Relaxed structures: Zn(0001) on YAlO3(100) (orthorhombic perovskite structure)

The metal film is strained to fit the substrate, and the learned potential PET-MAD placed it. DFT then relaxed the substrate's upper half and the film's two nearest planes, with the rest of the film rigid.

The substrate's slab alone (24 Al, 72 O and 24 Y atoms), relaxed in r2SCAN+rVV10:
120
Lattice="0 5.1685 0 -22.0863 0 0 0 0 30.8001" pbc="T T F"
O -21.97 1.645 5.5
O -18.524 1.644 5.5
O -14.608 1.645 5.5
O -11.162 1.644 5.5
O -7.245 1.645 5.5
O -3.799 1.644 5.5
Y -16.566 2.442 6.146
Y -9.204 2.442 6.146
Y -1.841 2.442 6.146
O -20.247 4.74 6.191
O -12.885 4.74 6.191
O -5.522 4.74 6.191
O -16.566 0.217 6.425
O -9.203 0.217 6.425
O -1.841 0.217 6.425
Al -21.984 0.127 6.499
Al -18.509 0.127 6.499
Al -14.622 0.127 6.499
Al -11.147 0.127 6.499
Al -7.26 0.127 6.499
Al -3.785 0.127 6.499
Y -20.247 2.555 6.552
Y -12.885 2.555 6.552
Y -5.522 2.555 6.552
O -18.114 3.669 7.439
O -15.017 3.669 7.439
O -10.752 3.669 7.439
O -7.655 3.669 7.439
O -3.39 3.669 7.439
O -0.292 3.669 7.439
O -21.766 1.036 8.054
O -18.727 1.036 8.054
O -14.404 1.036 8.054
O -11.364 1.036 8.054
O -7.042 1.036 8.054
O -4.002 1.036 8.054
Y -16.565 5.053 8.748
Y -9.203 5.053 8.748
Y -1.841 5.053 8.748
O -20.246 3.032 8.93
O -12.884 3.032 8.93
O -5.522 3.032 8.93
Al -22.054 2.597 9.038
Al -18.438 2.597 9.038
Al -14.692 2.597 9.038
Al -11.076 2.597 9.038
Al -7.33 2.597 9.038
Al -3.714 2.597 9.038
O -16.565 2.171 9.087
O -9.203 2.171 9.087
O -1.841 2.171 9.087
Y -20.246 0.053 9.427
Y -12.884 0.053 9.427
Y -5.522 0.053 9.427
O -18.082 4.101 10.169
O -15.047 4.101 10.169
O -10.72 4.101 10.169
O -7.685 4.101 10.169
O -3.358 4.101 10.169
O -0.323 4.101 10.169
O -21.768 1.522 10.659
O -18.724 1.522 10.659
O -14.406 1.522 10.659
O -11.362 1.522 10.659
O -7.044 1.522 10.659
O -4 1.522 10.659
Y -16.565 2.634 11.377
Y -9.203 2.634 11.377
Y -1.841 2.634 11.377
O -20.246 4.752 11.712
O -12.884 4.752 11.712
O -5.522 4.752 11.712
Al -18.375 0.01 11.772
Al -14.756 0.01 11.772
Al -11.012 0.01 11.772
Al -7.394 0.01 11.772
Al -3.65 0.01 11.772
Al -0.031 0.01 11.772
O -16.565 0.443 11.88
O -9.203 0.443 11.88
O -1.841 0.443 11.88
Y -20.246 2.468 12.069
Y -12.884 2.468 12.069
Y -5.522 2.468 12.069
O -18.085 3.617 12.753
O -15.045 3.617 12.753
O -10.723 3.617 12.753
O -7.683 3.617 12.753
O -3.361 3.617 12.753
O -0.321 3.617 12.753
O -21.793 1.079 13.378
O -18.7 1.08 13.378
O -14.431 1.079 13.378
O -11.337 1.08 13.378
O -7.068 1.079 13.378
O -3.975 1.08 13.378
Al -18.302 2.709 14.31
Al -14.828 2.709 14.31
Al -10.94 2.709 14.31
Al -7.466 2.709 14.31
Al -3.577 2.709 14.31
Al -0.104 2.709 14.31
Y -16.565 5.138 14.257
Y -9.203 5.138 14.257
Y -1.841 5.138 14.257
O -20.246 2.803 14.386
O -12.884 2.803 14.386
O -5.522 2.803 14.386
O -16.565 2.153 14.617
O -9.203 2.153 14.617
O -1.841 2.153 14.617
Y -20.246 5.025 14.677
Y -12.884 5.025 14.677
Y -5.522 5.025 14.677
O -18.286 4.224 15.312
O -14.844 4.224 15.312
O -10.924 4.224 15.312
O -7.482 4.224 15.312
O -3.562 4.224 15.312
O -0.12 4.224 15.312

The strained film alone (80 Zn atoms), relaxed in r2SCAN+rVV10:
80
Lattice="0 5.1685 0 -22.0863 0 0 0 0 30.8001" pbc="T T F"
Zn -18.777 0.594 17.517
Zn -14.359 0.594 17.517
Zn -9.942 0.594 17.517
Zn -5.525 0.594 17.517
Zn -1.108 0.594 17.517
Zn -20.985 1.886 17.517
Zn -16.568 1.886 17.517
Zn -12.151 1.886 17.517
Zn -7.734 1.886 17.517
Zn -3.316 1.886 17.517
Zn -18.777 3.178 17.517
Zn -14.36 3.178 17.517
Zn -9.942 3.178 17.517
Zn -5.525 3.178 17.517
Zn -1.108 3.178 17.517
Zn -20.985 4.47 17.517
Zn -16.568 4.47 17.517
Zn -12.151 4.47 17.517
Zn -7.734 4.47 17.517
Zn -3.316 4.47 17.517
Zn -20.259 0.593 19.939
Zn -15.842 0.593 19.939
Zn -11.425 0.593 19.939
Zn -7.007 0.593 19.939
Zn -2.59 0.593 19.939
Zn -18.05 1.885 19.939
Zn -13.633 1.885 19.939
Zn -9.216 1.885 19.939
Zn -4.799 1.885 19.939
Zn -0.381 1.885 19.939
Zn -20.259 3.177 19.939
Zn -15.842 3.177 19.939
Zn -11.425 3.177 19.939
Zn -7.007 3.177 19.939
Zn -2.59 3.177 19.939
Zn -18.05 4.469 19.939
Zn -13.633 4.469 19.939
Zn -9.216 4.469 19.939
Zn -4.799 4.469 19.939
Zn -0.381 4.469 19.939
Zn -18.781 0.596 22.31
Zn -14.364 0.596 22.31
Zn -9.946 0.596 22.31
Zn -5.529 0.596 22.31
Zn -1.112 0.596 22.31
Zn -20.989 1.889 22.31
Zn -16.572 1.889 22.31
Zn -12.155 1.889 22.31
Zn -7.738 1.889 22.31
Zn -3.321 1.889 22.31
Zn -18.781 3.181 22.31
Zn -14.364 3.181 22.31
Zn -9.946 3.181 22.31
Zn -5.529 3.181 22.31
Zn -1.112 3.181 22.31
Zn -20.989 4.473 22.31
Zn -16.572 4.473 22.31
Zn -12.155 4.473 22.31
Zn -7.738 4.473 22.31
Zn -3.321 4.473 22.31
Zn -20.253 0.596 24.68
Zn -15.836 0.596 24.68
Zn -11.419 0.596 24.68
Zn -7.002 0.596 24.68
Zn -2.584 0.596 24.68
Zn -18.045 1.888 24.68
Zn -13.627 1.888 24.68
Zn -9.21 1.888 24.68
Zn -4.793 1.888 24.68
Zn -0.376 1.888 24.68
Zn -20.253 3.181 24.68
Zn -15.836 3.181 24.68
Zn -11.419 3.181 24.68
Zn -7.002 3.181 24.68
Zn -2.584 3.181 24.68
Zn -18.045 4.473 24.68
Zn -13.627 4.473 24.68
Zn -9.21 4.473 24.68
Zn -4.793 4.473 24.68
Zn -0.376 4.473 24.68
